Relaxed surfaces of PdTe2 (Pa-3)

Miller indices refer to the conventional cell with roughly a = 6.6 Å. A slab's termination, or an adsorbate's site, needn't be the most stable one. Unless it was free, the lattice is the bulk crystal's, which may come from another functional.

A (100) slab (8 Pd and 16 Te atoms), relaxed in r2SCAN:
24
Lattice="6.6668 0 0 0 6.6668 0 0 0 25.9733" pbc="T T F"
Te 2.447 0.936 7.031
Te 0.887 4.27 7.031
Pd 0.07 0.013 7.976
Pd 3.264 3.346 7.976
Te 5.852 2.535 8.493
Te 4.149 5.868 8.493
Te 2.521 2.46 10.531
Te 0.812 5.794 10.531
Pd 6.656 3.264 11.243
Pd 3.344 6.598 11.243
Te 5.822 0.791 12.109
Te 4.178 4.124 12.109
Te 2.488 0.791 13.864
Te 0.845 4.124 13.864
Pd 3.323 3.264 14.731
Pd 0.011 6.598 14.731
Te 5.855 2.46 15.443
Te 4.146 5.794 15.443
Te 2.518 2.535 17.48
Te 0.815 5.868 17.48
Pd 3.403 0.013 17.997
Pd 6.597 3.346 17.997
Te 5.78 0.936 18.943
Te 4.22 4.27 18.943

A (100) slab with H added as an adsorbate (1 H, 8 Pd and 16 Te atoms), relaxed in r2SCAN with the first 12 atoms held:
25
Lattice="6.6668 0 0 0 6.6668 0 0 0 25.9733" pbc="T T F"
Te 2.447 0.936 5.781
Te 0.887 4.27 5.781
Pd 0.07 0.013 6.726
Pd 3.264 3.346 6.726
Te 5.852 2.535 7.243
Te 4.149 5.868 7.243
Te 2.521 2.46 9.281
Te 0.812 5.794 9.281
Pd 6.656 3.264 9.993
Pd 3.344 6.598 9.993
Te 5.822 0.791 10.859
Te 4.178 4.124 10.859
Te 2.49 0.822 12.571
Te 0.852 4.162 12.579
Pd 3.323 3.293 13.456
Pd 0.028 6.643 13.483
Te 4.151 5.816 14.141
Te 5.855 2.513 14.205
Te 2.528 2.52 16.105
Te 0.821 5.887 16.118
Pd 3.383 0.001 16.659
Pd 6.601 3.299 16.727
Te 5.756 0.844 17.641
Te 4.131 4.258 17.646
H 0.383 3.614 18.18

A (100) slab with H added as an adsorbate (1 H, 8 Pd and 16 Te atoms), relaxed in r2SCAN with the first 12 atoms held:
25
Lattice="6.6668 0 0 0 6.6668 0 0 0 25.9733" pbc="T T F"
Te 2.447 0.936 5.781
Te 0.887 4.27 5.781
Pd 0.07 0.013 6.726
Pd 3.264 3.346 6.726
Te 5.852 2.535 7.243
Te 4.149 5.868 7.243
Te 2.521 2.46 9.281
Te 0.812 5.794 9.281
Pd 6.656 3.264 9.993
Pd 3.344 6.598 9.993
Te 5.822 0.791 10.859
Te 4.178 4.124 10.859
Te 2.509 0.831 12.58
Te 0.822 4.147 12.601
Pd 0.01 6.617 13.407
Pd 3.302 3.314 13.462
Te 5.826 2.485 14.205
Te 4.164 5.856 14.211
Te 0.867 5.873 16.007
Te 2.414 2.657 16.187
Pd 3.35 0.154 16.672
Pd 6.494 3.457 16.723
Te 4.166 4.471 17.599
Te 5.511 1.203 17.953
H 4.446 1.996 19.011

A (100) slab with CO added as an adsorbate (1 C, 1 O, 8 Pd and 16 Te atoms), relaxed in r2SCAN with the first 12 atoms held:
26
Lattice="6.6668 0 0 0 6.6668 0 0 0 25.9733" pbc="T T F"
Te 2.447 0.936 5.781
Te 0.887 4.27 5.781
Pd 0.07 0.013 6.726
Pd 3.264 3.346 6.726
Te 5.852 2.535 7.243
Te 4.149 5.868 7.243
Te 2.521 2.46 9.281
Te 0.812 5.794 9.281
Pd 6.656 3.264 9.993
Pd 3.344 6.598 9.993
Te 5.822 0.791 10.859
Te 4.178 4.124 10.859
Te 2.482 0.848 12.545
Te 0.818 4.143 12.619
Pd 3.348 3.299 13.431
Pd 6.663 0.021 13.464
Te 4.136 5.819 14.118
Te 5.854 2.538 14.358
Te 2.494 2.468 16.023
Te 0.754 5.911 16.048
Pd 3.295 6.654 16.62
Pd 6.57 3.303 16.944
Te 5.657 0.738 17.643
Te 3.944 4.251 17.635
C 0.477 3.658 18.792
O 0.636 3.771 19.911

A (100) slab with CO added as an adsorbate (1 C, 1 O, 8 Pd and 16 Te atoms), relaxed in r2SCAN with the first 12 atoms held:
26
Lattice="6.6668 0 0 0 6.6668 0 0 0 25.9733" pbc="T T F"
Te 2.447 0.936 5.781
Te 0.887 4.27 5.781
Pd 0.07 0.013 6.726
Pd 3.264 3.346 6.726
Te 5.852 2.535 7.243
Te 4.149 5.868 7.243
Te 2.521 2.46 9.281
Te 0.812 5.794 9.281
Pd 6.656 3.264 9.993
Pd 3.344 6.598 9.993
Te 5.822 0.791 10.859
Te 4.178 4.124 10.859
Te 2.492 0.792 12.628
Te 0.838 4.121 12.63
Pd 3.325 3.271 13.474
Pd 0.008 6.604 13.481
Te 5.853 2.468 14.211
Te 4.143 5.798 14.204
Te 0.814 5.869 16.236
Te 2.512 2.532 16.261
Pd 3.395 0.008 16.763
Pd 6.598 3.342 16.779
Te 5.776 0.922 17.699
Te 4.214 4.266 17.709
C 0.984 4.044 19.862
O 1.052 3.147 20.543
